Relaxed structures: Fm-3m LiI(110) on P3121 GeO2(10-11)

4 cells of LiI(110) on 3 of GeO2(10-11), with [1-1-2] along [2-1-1-3]; the film is strained by +2.7% and +1.1% in the plane and −0.8% along its normal. The learned potential PET-MAD placed the film on the substrate, for up to three pairs of terminations. DFT then relaxed up to 6 Å on each side of the interface, with the rest of the substrate held and the rest of the film rigid, and the same atoms of each slab alone.

The interface (54 Ge, 36 I, 36 Li and 108 O atoms), relaxed in r2SCAN+rVV10:
234
Lattice="2.4638 7.081 0 -12.3187 7.081 0 0 0 51.84" pbc="T T F"
O -10.795 9.008 6.506
O -5.867 9.008 6.506
O -0.94 9.008 6.506
O -5.373 4.033 7.215
O -0.445 4.033 7.215
O -7.836 11.114 7.215
Ge -4.323 2.662 7.657
Ge 0.605 2.662 7.657
Ge -6.786 9.743 7.657
O -7.535 5.785 7.802
O -2.608 5.785 7.802
O -9.999 12.866 7.802
Ge -5.93 5.257 8.254
Ge -1.002 5.257 8.254
Ge -8.393 12.338 8.254
O -10.034 6.808 8.351
O -5.106 6.808 8.351
O -0.179 6.808 8.351
Ge -8.363 7.062 8.605
Ge -3.435 7.062 8.605
Ge 1.492 7.062 8.605
O -0.537 1.62 8.662
O -7.928 8.701 8.662
O -3 8.701 8.662
O -3.525 3.348 9.142
O -10.916 10.428 9.142
O -5.989 10.429 9.142
O -5.96 4.797 9.963
O -1.032 4.797 9.963
O -8.424 11.878 9.963
O -8.052 6.716 10.559
O -3.124 6.716 10.559
O 1.804 6.716 10.559
Ge -3.772 2.746 10.735
Ge -11.163 9.827 10.735
Ge -6.235 9.827 10.735
O -10.315 8.299 11.035
O -5.387 8.299 11.035
O -0.46 8.299 11.035
Ge -7.048 5.279 11.197
Ge -2.12 5.279 11.197
Ge -9.512 12.361 11.197
O -0.425 2.464 11.422
O -7.816 9.545 11.422
O -2.889 9.545 11.422
Ge -1.309 1 11.624
Ge -8.701 8.081 11.624
Ge -3.773 8.081 11.624
O -3.201 4.053 11.768
O -10.592 11.134 11.768
O -5.665 11.134 11.768
O -6.095 5.784 12.554
O -1.168 5.784 12.554
O -8.559 12.865 12.554
O -8.559 7.545 13.266
O -3.632 7.545 13.266
O 1.296 7.545 13.266
O -3.201 2.195 14.053
O -10.592 9.276 14.053
O -5.665 9.276 14.053
Ge -6.291 5.299 14.227
Ge -1.364 5.299 14.227
Ge -8.755 12.38 14.227
O -5.486 3.769 14.517
O -0.559 3.769 14.517
O -7.95 10.85 14.517
Ge -9.591 7.95 14.613
Ge -4.664 7.95 14.613
Ge 0.264 7.95 14.613
O -7.95 5.05 14.708
O -3.022 5.05 14.708
O -10.414 12.131 14.708
Ge -3.827 3.521 14.998
Ge 1.1 3.521 14.998
Ge -6.291 10.602 14.998
O -10.592 6.625 15.173
O -5.665 6.625 15.173
O -0.737 6.625 15.173
O -1.168 1.275 15.96
O -8.559 8.356 15.96
O -3.632 8.356 15.96
O -3.632 3.035 16.671
O -11.023 10.116 16.671
O -6.095 10.116 16.671
O -5.665 4.766 17.458
O -0.737 4.766 17.458
O -8.129 11.847 17.458
Ge -1.364 0.789 17.633
Ge -8.755 7.87 17.633
Ge -3.827 7.871 17.633
O -7.95 6.341 17.922
O -3.022 6.341 17.922
O 1.905 6.341 17.922
Ge -4.664 3.441 18.018
Ge 0.264 3.441 18.018
Ge -7.128 10.522 18.018
O -10.414 7.622 18.114
O -5.486 7.622 18.114
O -0.559 7.622 18.114
Ge -6.291 6.092 18.403
Ge -1.364 6.092 18.403
Ge -8.755 13.173 18.403
O -0.737 2.115 18.578
O -8.129 9.196 18.578
O -3.201 9.196 18.578
O -3.632 3.846 19.365
O 1.296 3.846 19.365
O -6.095 10.927 19.365
O -6.095 5.607 20.076
O -1.168 5.607 20.076
O -8.559 12.688 20.076
O -3.249 7.313 20.906
O 1.842 7.345 20.919
O -8.191 7.386 20.933
Ge -3.78 3.319 21.03
Ge 1.091 3.388 21.046
Ge -6.29 10.435 21.042
O -5.447 8.912 21.207
O -2.954 1.803 21.3
Ge -2.214 6 21.406
Ge -7.164 6.053 21.37
O -10.434 8.958 21.443
O -0.562 3.123 21.523
O -7.96 10.212 21.496
O -2.963 10.151 21.545
Ge -9.528 13.066 21.471
Ge -1.313 1.57 21.849
Ge -3.837 8.667 21.825
Ge -8.773 8.717 21.912
O -8.089 4.694 21.953
O -3.174 4.656 21.976
O -10.578 11.773 22.008
O -6.106 6.505 22.693
O -1.191 6.513 22.709
O -8.402 13.292 22.805
O -1.075 1.022 23.489
O -8.632 8.269 23.589
O -3.793 8.282 23.558
O -6.17 9.809 23.731
O -2.974 2.793 24.248
Ge -6.188 5.795 24.271
O -5.305 4.317 24.414
Ge -1.28 5.987 24.364
O -0.33 4.513 24.494
Ge -8.53 12.989 24.513
Ge -5.135 8.66 24.614
O -7.814 5.49 24.839
Ge -2.001 1.474 24.922
O -2.914 5.651 24.872
O -10.445 10.029 24.927
Ge -3.703 4.105 25.112
Ge -9.351 8.667 25.146
Ge -6.138 11.01 25.076
O -7.812 11.519 25.154
O -10.164 12.889 25.171
O -5.73 7.147 25.326
O -0.675 7.271 25.35
O -10.487 7.311 25.431
Ge 1.11 4.397 25.47
O -5.107 9.826 25.973
O -1.032 1.759 26.284
O -8.182 8.749 26.379
Li -12.093 7.51 26.524
Li -7.245 7.167 26.712
I -3.986 3.732 27.554
I 0.403 4.968 27.819
Li -1.391 2.217 28.009
Li -8.311 9.535 28.085
I -8.32 5.042 28.282
I -10.866 8.417 28.811
I -6.873 8.543 30.378
Li -9.491 6.552 30.495
I 0.115 8.256 30.478
Li -4.785 10.633 30.504
I -9.344 11.926 30.747
I -4.532 4.98 30.812
Li 0.883 3.079 30.956
Li -2.199 6.636 31.105
Li -3.357 3.082 32.606
I -0.793 4.755 32.613
Li 1.694 6.639 32.605
Li -8.128 10.179 32.617
I -8.205 4.966 32.72
Li -5.772 6.718 32.684
I -10.651 8.364 32.834
I -3.354 8.494 32.751
I -2.06 1.347 34.829
Li 0.404 3.117 34.829
I -4.523 4.887 34.829
Li -9.451 6.657 34.829
Li -2.06 6.657 34.829
I -6.987 8.428 34.829
Li -4.523 10.198 34.829
I -9.451 11.968 34.829
Li -3.291 3.117 36.922
I -8.219 4.887 36.922
I -0.828 4.887 36.922
Li -5.755 6.657 36.922
Li 1.636 6.657 36.922
I -10.683 8.428 36.922
I -3.291 8.428 36.922
Li -8.219 10.198 36.922
I -2.06 1.347 39.015
Li 0.404 3.117 39.015
I -4.523 4.887 39.015
Li -9.451 6.657 39.015
Li -2.06 6.657 39.015
I -6.987 8.428 39.015
Li -4.523 10.198 39.015
I -9.451 11.968 39.015
Li -3.304 3.117 40.991
Li -5.768 6.657 40.991
Li 1.623 6.657 40.991
Li -8.232 10.198 40.991
I -8.225 4.883 41.075
I -0.833 4.883 41.075
I -10.688 8.424 41.075
I -3.297 8.424 41.075
I -2.066 1.348 43.114
I -4.529 4.888 43.114
I -6.993 8.428 43.114
I -9.457 11.969 43.114
Li 0.404 3.123 43.398
Li -9.451 6.664 43.398
Li -2.06 6.664 43.398
Li -4.524 10.204 43.398
Li -3.287 3.127 44.847
Li -5.751 6.668 44.847
Li 1.641 6.668 44.847
Li -8.214 10.208 44.847
I -8.214 4.894 45.28
I -0.823 4.894 45.28
I -10.678 8.435 45.28
I -3.287 8.435 45.28

The strained slab of Fm-3m LiI(110) alone (36 I and 36 Li atoms), relaxed in r2SCAN+rVV10:
72
Lattice="2.4638 7.081 0 -12.3187 7.081 0 0 0 30.24" pbc="T T F"
I -0.988 4.805 6.739
I -8.193 4.986 6.784
I -3.296 8.473 6.789
I -10.546 8.584 6.784
Li -3.263 3.178 7.222
Li -5.672 6.756 7.226
Li -8.04 10.397 7.244
Li 2.047 7.027 7.29
Li 0.372 3.246 8.643
Li -2.058 6.627 8.588
Li -4.505 10.262 8.64
Li -9.376 6.778 8.72
I -2.083 1.339 8.938
I -9.469 12.057 8.919
I -4.559 4.917 8.969
I -6.954 8.512 8.957
I -8.232 4.949 10.997
I -0.83 4.908 10.985
I -10.671 8.483 10.977
I -3.282 8.476 11.002
Li -3.283 3.161 11.075
Li -5.702 6.725 11.098
Li 1.653 6.72 11.072
Li -8.18 10.293 11.087
I -2.055 1.393 13.05
Li 0.409 3.163 13.05
I -4.518 4.933 13.05
Li -9.446 6.703 13.05
Li -2.055 6.703 13.05
I -6.982 8.473 13.05
Li -4.518 10.244 13.05
I -9.446 12.014 13.05
Li -3.287 3.163 15.143
I -8.214 4.933 15.143
I -0.823 4.933 15.143
Li -5.75 6.703 15.143
Li 1.641 6.703 15.143
I -10.678 8.473 15.143
I -3.287 8.473 15.143
Li -8.214 10.244 15.143
I -2.055 1.393 17.236
Li 0.409 3.163 17.236
I -4.518 4.933 17.236
Li -9.446 6.703 17.236
Li -2.055 6.703 17.236
I -6.982 8.473 17.236
Li -4.518 10.244 17.236
I -9.446 12.014 17.236
Li -3.299 3.163 19.212
Li -5.763 6.703 19.212
Li 1.628 6.703 19.212
Li -8.227 10.244 19.212
I -8.22 4.929 19.296
I -0.828 4.929 19.296
I -10.683 8.47 19.296
I -3.292 8.47 19.296
I -2.061 1.393 21.334
I -4.524 4.934 21.334
I -6.988 8.475 21.334
I -9.452 12.015 21.334
Li 0.409 3.169 21.619
Li -9.446 6.71 21.619
Li -2.055 6.71 21.619
Li -4.519 10.25 21.619
Li -3.282 3.173 23.068
Li -5.746 6.714 23.068
Li 1.645 6.714 23.068
Li -8.21 10.254 23.068
I -8.209 4.94 23.501
I -0.818 4.94 23.501
I -10.673 8.481 23.501
I -3.282 8.481 23.501
